Relaxed structures from a DFT study of the Σ15 (5-12)[11-2] symmetric tilt grain boundary in rock-salt MgO

They can include metastable forms and reference structures, such as a clean host or a free molecule. Learned potentials proposed many of the starting structures, and made any amorphous part.

One form of the boundary (79 Mg and 79 O atoms), relaxed in r2SCAN:
158
Lattice="5.1485 0 0 0 9.3999 0 -0.8617 0.9407 32.7166" pbc="T T T"
O 2.574 0 0
Mg 2.574 4.7 0
O 1.717 2.821 0.387
Mg 1.714 7.522 0.382
Mg 0.859 0.94 0.772
O 0.857 5.641 0.77
Mg 0 3.758 1.154
O -0.002 8.458 1.152
O 4.294 1.877 1.535
Mg 4.29 6.578 1.531
O 3.435 4.703 1.912
Mg 3.433 9.402 1.914
Mg 2.577 2.822 2.306
O 2.571 7.521 2.298
O 1.718 0.936 2.684
Mg 1.717 5.637 2.679
O 0.859 3.767 3.077
Mg 0.855 8.465 3.078
Mg -0.005 1.884 3.471
O -0.007 6.583 3.469
Mg 4.294 4.679 3.842
O 4.294 9.379 3.846
O 3.439 2.829 4.202
Mg 3.43 7.527 4.185
Mg 2.59 0.962 4.593
O 2.583 5.656 4.578
Mg 1.714 3.737 5.003
O 1.711 8.438 4.997
O 0.87 1.87 5.353
Mg 0.873 6.552 5.363
O 0.003 4.755 5.803
Mg 0.003 9.48 5.813
Mg 4.307 2.805 6.29
O 4.317 7.509 6.287
Mg 3.395 5.59 6.427
O 3.424 0.921 6.458
Mg 2.624 8.503 6.825
O 2.627 3.766 6.857
Mg 1.768 1.854 7.259
O 1.798 6.53 7.289
Mg 1.128 4.628 7.799
O 1.114 9.386 7.78
O 0.201 2.872 7.941
Mg 0.289 7.615 7.922
Mg 0.287 2.915 9.778
O 0.201 7.573 9.759
O 1.113 4.686 9.92
Mg 1.127 9.328 9.9
O 1.796 1.83 10.412
Mg 1.767 6.555 10.441
O 2.626 8.466 10.843
Mg 2.622 3.803 10.876
O 3.422 5.621 11.242
Mg 3.393 0.89 11.274
O 4.315 2.809 11.413
Mg 4.306 7.505 11.41
Mg 0.001 4.781 11.888
O 0.001 9.455 11.897
Mg 0.871 1.853 12.338
O 0.868 6.57 12.347
O 1.709 3.738 12.703
Mg 1.713 8.437 12.697
O 2.582 0.956 13.123
Mg 2.588 5.662 13.108
Mg 3.428 2.828 13.517
O 3.438 7.529 13.499
O 4.292 4.68 13.855
Mg 4.293 9.38 13.858
O -0.009 1.884 14.231
Mg -0.006 6.584 14.229
Mg 0.853 3.766 14.624
O 0.858 8.467 14.623
Mg 1.714 0.937 15.021
O 1.716 5.636 15.016
O 2.569 2.821 15.405
Mg 2.576 7.521 15.394
Mg 3.431 4.703 15.791
O 3.434 9.403 15.79
Mg 4.289 1.88 16.172
O 4.293 6.58 16.168
O -0.006 3.761 16.549
Mg -0.002 8.46 16.545
O 0.853 0.938 16.926
Mg 0.856 5.638 16.926
Mg 1.711 2.82 17.322
O 1.718 7.52 17.312
O 2.571 4.704 17.701
Mg 2.573 9.404 17.695
O 3.429 1.874 18.094
Mg 3.434 6.575 18.093
Mg 4.293 3.757 18.487
O 4.296 8.457 18.486
Mg -0.006 0.961 18.859
O -0.005 5.661 18.862
O 0.849 2.812 19.218
Mg 0.858 7.512 19.199
Mg 1.699 4.679 19.609
O 1.705 9.384 19.594
Mg 2.574 1.903 20.019
O 2.578 6.603 20.013
O 3.418 3.771 20.37
Mg 3.416 8.488 20.379
O 4.286 0.886 20.82
Mg 4.286 5.56 20.829
Mg -0.019 2.836 21.307
O -0.028 7.532 21.304
Mg 0.894 9.45 21.443
O 0.865 4.72 21.475
Mg 1.664 6.537 21.841
O 1.661 1.874 21.873
Mg 2.52 3.786 22.276
O 2.49 8.511 22.305
Mg 3.16 1.012 22.816
O 3.173 5.654 22.797
Mg 4 7.425 22.939
O 4.086 2.768 22.958
Mg 3.998 2.726 24.795
O 4.086 7.468 24.776
O 3.172 0.955 24.937
Mg 3.159 5.713 24.917
O 2.489 3.811 25.428
Mg 2.519 8.486 25.457
Mg 1.663 1.838 25.891
O 1.66 6.574 25.86
Mg 0.892 4.751 26.29
O 0.863 9.42 26.258
O -0.03 2.832 26.43
Mg -0.02 7.536 26.427
Mg 4.284 0.86 26.904
O 4.284 5.586 26.913
Mg 3.414 3.788 27.354
O 3.417 8.471 27.363
O 2.576 1.903 27.72
Mg 2.573 6.604 27.714
O 1.704 4.685 28.139
Mg 1.697 9.379 28.124
Mg 0.856 2.813 28.532
O 0.848 7.512 28.515
O -0.007 0.962 28.87
Mg -0.007 5.661 28.875
O 4.293 3.757 29.247
Mg 4.291 8.457 29.246
Mg 3.432 1.875 29.639
O 3.428 6.573 29.64
Mg 2.57 4.704 30.038
O 2.569 9.405 30.032
O 1.716 2.819 30.419
Mg 1.71 7.519 30.41
Mg 0.854 0.938 30.803
O 0.852 5.637 30.804
Mg -0.003 3.763 31.186
O -0.007 8.463 31.182
O 4.289 1.883 31.564
Mg 4.287 6.583 31.563
O 3.43 4.699 31.947
Mg 3.428 9.4 31.945
Mg 2.572 2.819 32.335
O 2.57 7.52 32.33

One form of the boundary (76 Mg and 76 O atoms), relaxed in r2SCAN:
152
Lattice="5.1485 0 0 0 9.3999 0 -1.7758 -1.1919 31.1769" pbc="T T T"
Mg 2.147 1.416 0.197
O 2.144 6.106 0.193
Mg 1.287 4.232 0.58
O 1.284 8.926 0.577
Mg 0.43 7.037 0.95
O 0.432 2.353 0.962
Mg 4.717 0.479 1.337
O 4.722 5.174 1.345
Mg 3.862 3.301 1.741
O 3.856 7.983 1.718
O 3.007 1.408 2.1
Mg 3.004 6.093 2.116
O 2.152 4.242 2.509
Mg 2.141 8.935 2.481
Mg 1.288 2.372 2.888
O 1.282 7.047 2.898
O 0.421 0.444 3.255
Mg 0.443 5.14 3.29
O 4.729 3.307 3.64
Mg 4.721 7.982 3.573
Mg 3.87 1.471 4.03
O 3.881 6.129 4.042
O 2.972 8.908 4.39
Mg 3.032 4.175 4.502
O 2.159 2.332 4.747
Mg 2.149 7.011 4.803
Mg 1.286 0.574 5.145
O 1.317 5.221 5.254
O 0.469 7.992 5.717
Mg 0.553 3.252 5.765
O 4.746 1.361 5.875
Mg 4.695 6.064 5.902
Mg 3.895 8.938 6.103
O 4.009 4.261 6.402
O 3.04 7.035 6.75
Mg 3.327 2.334 7.077
Mg 2.37 5.112 7.256
O 2.626 0.35 7.409
O 1.643 3.319 7.392
Mg 1.513 8.138 7.414
Mg 4.055 0.077 8.734
O -0.407 1.854 8.926
Mg 0.742 3.524 9.067
O 0.56 8.44 9.101
O 1.643 5.464 9.272
Mg 1.364 0.904 9.586
Mg 2.115 7.275 10.079
O 2.167 2.681 10.17
O 3.011 -0.193 10.359
Mg 2.991 4.574 10.479
Mg 3.89 1.867 10.773
O 3.809 6.443 10.865
O -0.426 3.707 11.133
Mg -0.448 8.273 11.149
O 0.415 0.791 11.539
Mg 0.344 5.516 11.549
Mg 1.269 2.699 11.949
O 1.24 7.365 11.904
Mg 2.129 -0.117 12.302
O 2.097 4.595 12.338
O 3.003 1.755 12.72
Mg 2.97 6.454 12.734
Mg 3.834 3.641 13.111
O 3.827 8.334 13.091
Mg -0.452 0.803 13.457
O -0.462 5.513 13.499
O 0.404 2.693 13.853
Mg 0.39 7.393 13.864
O 1.261 -0.134 14.232
Mg 1.253 4.579 14.248
Mg 2.124 1.748 14.623
O 2.108 6.462 14.636
O 2.973 3.637 15.012
Mg 2.973 8.338 15.014
O 3.837 0.811 15.396
Mg 3.829 5.52 15.407
Mg -0.456 2.689 15.77
O -0.464 7.397 15.781
Mg 0.399 -0.13 16.163
O 0.4 4.571 16.165
O 1.264 1.746 16.541
Mg 1.249 6.46 16.554
Mg 2.12 3.629 16.929
O 2.112 8.342 16.945
Mg 2.982 0.815 17.313
O 2.969 5.515 17.324
O 3.835 2.696 17.678
Mg 3.825 7.405 17.72
O -0.454 -0.125 18.086
Mg -0.461 4.567 18.066
Mg 0.403 1.754 18.443
O 0.37 6.453 18.457
O 1.275 3.613 18.839
Mg 1.243 8.325 18.875
Mg 2.104 5.51 19.228
O 2.133 0.843 19.273
Mg 3.029 2.692 19.628
O 2.958 7.417 19.638
Mg 3.82 -0.065 20.028
O 3.798 4.501 20.043
O -0.436 1.765 20.312
Mg -0.517 6.341 20.404
Mg 0.382 3.634 20.698
O 0.362 8.401 20.818
O 1.206 5.527 21.007
Mg 1.258 0.933 21.098
Mg 2.009 7.304 21.591
O 1.73 2.744 21.905
O 2.813 -0.232 22.076
Mg 2.631 4.684 22.11
O 3.78 6.354 22.251
Mg -0.682 8.131 22.443
Mg 1.86 0.07 23.763
O 1.73 4.889 23.785
O 0.747 7.858 23.768
Mg 1.003 3.096 23.921
Mg 0.046 5.874 24.1
O 0.333 1.174 24.427
O -0.637 3.947 24.775
Mg -0.523 -0.73 25.074
Mg -1.323 2.145 25.275
O -1.373 6.847 25.302
Mg 2.82 4.956 25.412
O 2.903 0.216 25.46
O 2.055 2.987 25.923
Mg 2.087 7.634 26.032
Mg 1.224 1.197 26.374
O 1.213 5.876 26.43
Mg 0.341 4.033 26.675
O 0.4 -0.7 26.786
O -0.509 2.079 27.134
Mg -0.497 6.737 27.147
O -1.356 4.901 27.536
Mg -1.348 0.227 27.603
Mg 2.93 3.068 27.887
O 2.951 7.764 27.922
O 2.09 1.161 28.279
Mg 2.085 5.836 28.289
Mg 1.232 -0.727 28.696
O 1.221 3.966 28.668
Mg 0.369 2.115 29.061
O 0.366 6.8 29.077
Mg -0.489 4.907 29.436
O -0.483 0.225 29.459
O -1.349 3.034 29.832
Mg -1.345 7.729 29.84
Mg 2.943 1.171 30.227
O 2.941 5.855 30.215
O 2.088 -0.718 30.6
Mg 2.086 3.976 30.597
O 1.229 2.102 30.984
Mg 1.225 6.792 30.98

One form of the boundary (78 Mg and 78 O atoms), relaxed in r2SCAN:
156
Lattice="5.1485 0 0 0 9.3999 0 0.5536 -1.9617 32.5528" pbc="T T T"
Mg 0 0 0
O 0 4.7 0
Mg 4.286 2.823 0.384
O 4.294 7.52 0.388
O 3.432 0.938 0.765
Mg 3.432 5.639 0.772
O 2.572 3.758 1.147
Mg 2.577 8.456 1.154
Mg 1.714 1.883 1.528
O 1.721 6.582 1.535
O 0.859 0.004 1.92
Mg 0.859 4.7 1.916
O 5.138 2.821 2.305
Mg 5.157 7.515 2.305
Mg 4.293 0.946 2.678
O 4.295 5.634 2.691
Mg 3.415 3.774 3.08
O 3.44 8.468 3.083
O 2.568 1.874 3.438
Mg 2.576 6.558 3.482
Mg 1.725 -0.008 3.824
O 1.71 4.689 3.82
Mg 0.857 2.841 4.212
O 0.886 7.536 4.216
O 5.144 0.96 4.615
Mg 5.175 5.622 4.599
O 4.271 3.722 5.042
Mg 4.322 8.457 4.969
Mg 3.374 1.926 5.318
O 3.452 6.563 5.35
O 2.654 0.103 5.839
Mg 2.577 4.665 5.961
O 1.703 2.803 6.108
Mg 1.742 7.473 6.227
Mg 0.911 0.946 6.442
O 0.86 5.606 6.479
O 5.242 8.465 6.834
Mg 5.202 3.721 6.891
Mg 4.368 6.569 7.146
Mg 3.716 -0.017 7.63
O 4.726 1.796 7.731
O 3.715 4.743 7.804
O 2.788 7.622 7.878
Mg 4.016 4.728 9.635
Mg 3.141 7.6 9.628
Mg 4.965 1.708 9.664
O 3.931 -0.029 9.827
O 4.673 6.536 10.248
O 0.317 3.661 10.484
Mg 0.362 8.448 10.589
O 1.195 0.906 10.926
Mg 1.121 5.56 10.961
Mg 1.943 2.748 11.342
O 2.03 7.449 11.25
O 2.858 4.632 11.485
Mg 2.924 0.088 11.597
O 3.671 1.886 12.091
Mg 3.751 6.527 12.089
Mg 4.548 3.669 12.376
O 4.597 8.417 12.469
Mg 0.269 0.915 12.794
O 0.295 5.573 12.836
O 1.125 2.794 13.219
Mg 1.158 7.499 13.22
O 2.004 -0.043 13.59
Mg 1.981 4.646 13.617
Mg 2.848 1.835 13.978
O 2.855 6.52 13.952
O 3.696 3.734 14.343
Mg 3.717 8.432 14.348
O 4.571 0.906 14.744
Mg 4.571 5.59 14.747
Mg 0.267 2.779 15.118
O 0.281 7.473 15.127
Mg 1.135 -0.037 15.504
O 1.135 4.656 15.519
O 1.995 1.842 15.896
Mg 1.993 6.541 15.899
O 2.851 -0.981 16.276
Mg 2.851 3.719 16.276
Mg 3.709 0.897 16.654
O 3.708 5.597 16.657
O 4.567 2.782 17.034
Mg 4.567 7.476 17.049
O 5.421 -0.034 17.426
Mg 5.435 4.659 17.435
Mg 1.131 1.849 17.806
O 1.131 6.532 17.808
Mg 1.985 -0.994 18.205
O 2.006 3.704 18.21
O 2.848 0.918 18.6
Mg 2.854 5.603 18.575
Mg 3.722 2.792 18.935
O 3.698 7.481 18.963
Mg 4.544 -0.061 19.333
O 4.578 4.644 19.333
O 5.407 1.865 19.717
Mg 5.433 6.523 19.759
O 1.105 -0.979 20.084
Mg 1.154 3.769 20.177
Mg 1.952 0.911 20.464
O 2.031 5.552 20.462
Mg 2.778 7.35 20.956
O 2.844 2.806 21.067
Mg 3.76 4.69 21.211
O 3.673 -0.011 21.303
Mg 4.582 1.878 21.592
O 4.508 6.532 21.627
Mg 5.34 -1.01 21.963
O 5.385 3.777 22.068
O 1.029 0.902 22.305
O 1.771 7.467 22.726
Mg 2.561 -0.161 22.925
Mg 1.686 2.71 22.918
Mg 0.737 5.73 22.889
O 2.914 -0.184 24.675
O 1.988 2.695 24.749
O 0.976 5.642 24.821
Mg 1.986 7.455 24.923
Mg 1.334 0.869 25.407
O 0.46 -1.027 25.719
Mg 0.5 3.717 25.662
O 4.842 1.832 26.074
Mg 4.791 6.492 26.111
Mg 3.96 -0.035 26.325
O 3.999 4.635 26.445
Mg 3.125 2.773 26.592
O 3.048 7.335 26.714
O 2.251 0.876 27.203
Mg 2.328 5.512 27.235
O 1.431 3.716 27.511
Mg 1.381 -1.019 27.583
O 0.559 6.478 27.938
Mg 0.528 1.816 27.953
O 4.816 -0.098 28.337
Mg 4.846 4.598 28.341
O 3.992 2.749 28.733
Mg 3.977 7.446 28.729
Mg 3.126 0.88 29.071
O 3.134 5.565 29.115
O 2.262 -1.03 29.469
Mg 2.287 3.664 29.472
O 1.408 1.804 29.862
Mg 1.41 6.492 29.875
Mg 0.545 -0.077 30.247
O 0.564 4.617 30.247
Mg 4.843 2.738 30.637
O 4.844 7.435 30.633
O 3.981 0.856 31.018
Mg 3.988 5.555 31.025
Mg 3.126 -1.018 31.399
O 3.13 3.68 31.406
Mg 2.27 1.799 31.781
O 2.27 6.501 31.787
O 1.409 -0.081 32.165
Mg 1.416 4.616 32.169

One form of the boundary (79 Mg and 79 O atoms), relaxed in r2SCAN:
158
Lattice="5.1485 0 0 0 9.3999 0 -0.8267 4.7157 32.1433" pbc="T T T"
O 2.142 1.409 0.185
Mg 2.146 6.112 0.207
O 1.283 4.234 0.574
Mg 1.291 8.926 0.58
Mg 0.424 2.356 0.943
O 0.435 7.044 0.977
O 4.721 0.473 1.339
Mg 4.712 5.175 1.352
O 3.856 3.288 1.707
Mg 3.87 7.975 1.755
Mg 3.008 1.409 2.079
O 3.004 6.11 2.123
Mg 2.142 4.241 2.474
O 2.17 8.934 2.502
O 1.258 2.356 2.847
Mg 1.304 7.047 2.926
Mg 0.446 9.853 3.226
O 0.422 5.142 3.308
Mg 4.662 3.326 3.636
O 4.754 8 3.646
O 3.876 1.478 4.049
Mg 3.896 6.073 4.136
O 2.962 4.192 4.35
Mg 3.029 8.935 4.455
Mg 2.134 2.346 4.658
O 2.216 7.008 4.874
O 1.329 9.917 5.105
Mg 1.334 5.102 5.17
Mg 0.535 8.118 5.649
Mg 4.833 1.369 5.822
O 0.678 3.139 5.823
O 4.865 6.226 5.983
O 3.928 9.049 6.239
Mg 3.188 7.071 6.773
O 1.508 8.004 7.518
Mg 1.581 3.314 7.557
O 2.31 5.132 7.581
Mg 0.736 6.257 7.593
Mg 2.698 9.579 7.785
O 3.148 2.26 8.138
Mg 3.887 4.287 8.711
O 4.052 9.011 8.984
O 4.867 6.003 9.157
Mg 4.753 1.391 9.283
O 0.511 3.259 9.28
Mg 0.539 8.08 9.495
O 1.365 9.921 9.913
Mg 1.345 5.211 10.03
Mg 2.189 2.305 10.275
O 2.117 7.033 10.409
O 3.03 4.208 10.581
Mg 3.038 8.866 10.657
Mg 3.878 6.178 10.99
O 3.905 10.889 11.105
Mg 4.721 3.31 11.504
O 4.75 7.991 11.506
O 0.434 5.131 11.844
Mg 0.462 9.864 11.853
O 1.307 2.379 12.197
Mg 1.299 7.066 12.245
Mg 2.16 4.236 12.633
O 2.171 8.955 12.627
O 3.019 6.095 12.999
Mg 3.024 10.813 12.994
O 3.868 3.304 13.384
Mg 3.877 7.993 13.376
Mg 4.726 5.184 13.768
O 4.744 9.888 13.769
Mg 0.445 2.358 14.155
O 0.447 7.051 14.159
O 1.297 4.233 14.538
Mg 1.307 8.939 14.535
Mg 2.161 6.116 14.921
O 2.163 10.824 14.916
Mg 3.017 3.298 15.309
O 3.021 7.998 15.302
O 3.873 5.175 15.691
Mg 3.881 9.877 15.684
O -0.413 2.358 16.072
Mg -0.413 7.058 16.072
Mg 0.441 4.239 16.46
O 0.448 8.94 16.452
O 1.3 6.118 16.842
Mg 1.304 10.818 16.835
O 2.159 3.292 17.227
Mg 2.161 7.999 17.222
Mg 3.015 5.177 17.608
O 3.025 9.883 17.605
O 3.875 7.065 17.984
Mg 3.877 11.758 17.989
O -0.422 4.228 18.374
Mg -0.404 8.931 18.376
Mg 0.444 6.123 18.768
O 0.454 10.812 18.759
Mg 1.298 3.303 19.149
O 1.303 8.021 19.144
O 2.15 5.161 19.516
Mg 2.162 9.879 19.51
Mg 3.023 7.049 19.898
O 3.015 11.737 19.946
Mg 3.86 4.252 20.29
O 3.888 8.985 20.299
O -0.428 6.125 20.638
Mg -0.399 10.806 20.639
O 0.417 3.227 21.039
Mg 0.444 7.938 21.153
Mg 1.284 5.25 21.486
O 1.292 9.908 21.563
O 2.205 7.083 21.735
Mg 2.133 11.81 21.868
Mg 2.977 8.905 22.113
O 2.957 4.195 22.23
Mg 3.783 6.036 22.648
O 3.811 10.857 22.864
Mg -0.431 12.724 22.86
O -0.545 8.113 22.986
O 0.27 5.105 23.159
Mg 0.435 9.828 23.432
O 1.174 11.856 24.005
Mg 1.624 4.536 24.359
O 2.813 6.111 24.625
Mg 3.586 7.858 24.551
O 2.012 8.984 24.562
Mg 2.741 10.802 24.587
Mg 1.134 7.044 25.371
O 0.393 5.067 25.905
O -0.543 7.889 26.16
O 3.643 10.976 26.32
Mg -0.512 12.747 26.322
Mg 3.787 5.997 26.495
O 2.993 4.198 27.038
Mg 2.987 9.014 26.973
O 2.106 7.108 27.269
Mg 2.188 11.77 27.486
Mg 1.293 5.18 27.689
O 1.36 9.924 27.793
Mg 0.426 8.043 28.007
O 0.446 12.637 28.094
O -0.432 6.116 28.498
Mg -0.341 10.79 28.507
O 3.9 8.974 28.835
Mg 3.876 4.262 28.917
Mg 3.018 7.069 29.218
O 3.063 11.759 29.296
O 2.152 5.182 29.641
Mg 2.18 9.874 29.669
O 1.318 8.005 30.02
Mg 1.314 12.707 30.064
Mg 0.451 6.14 30.388
O 0.466 10.828 30.437
Mg -0.39 8.941 30.791
O -0.399 13.642 30.804
O 3.887 7.071 31.166
Mg 3.898 11.759 31.2
Mg 3.031 5.19 31.564
O 3.039 9.882 31.57
Mg 2.176 8.004 31.936
O 2.18 12.706 31.959
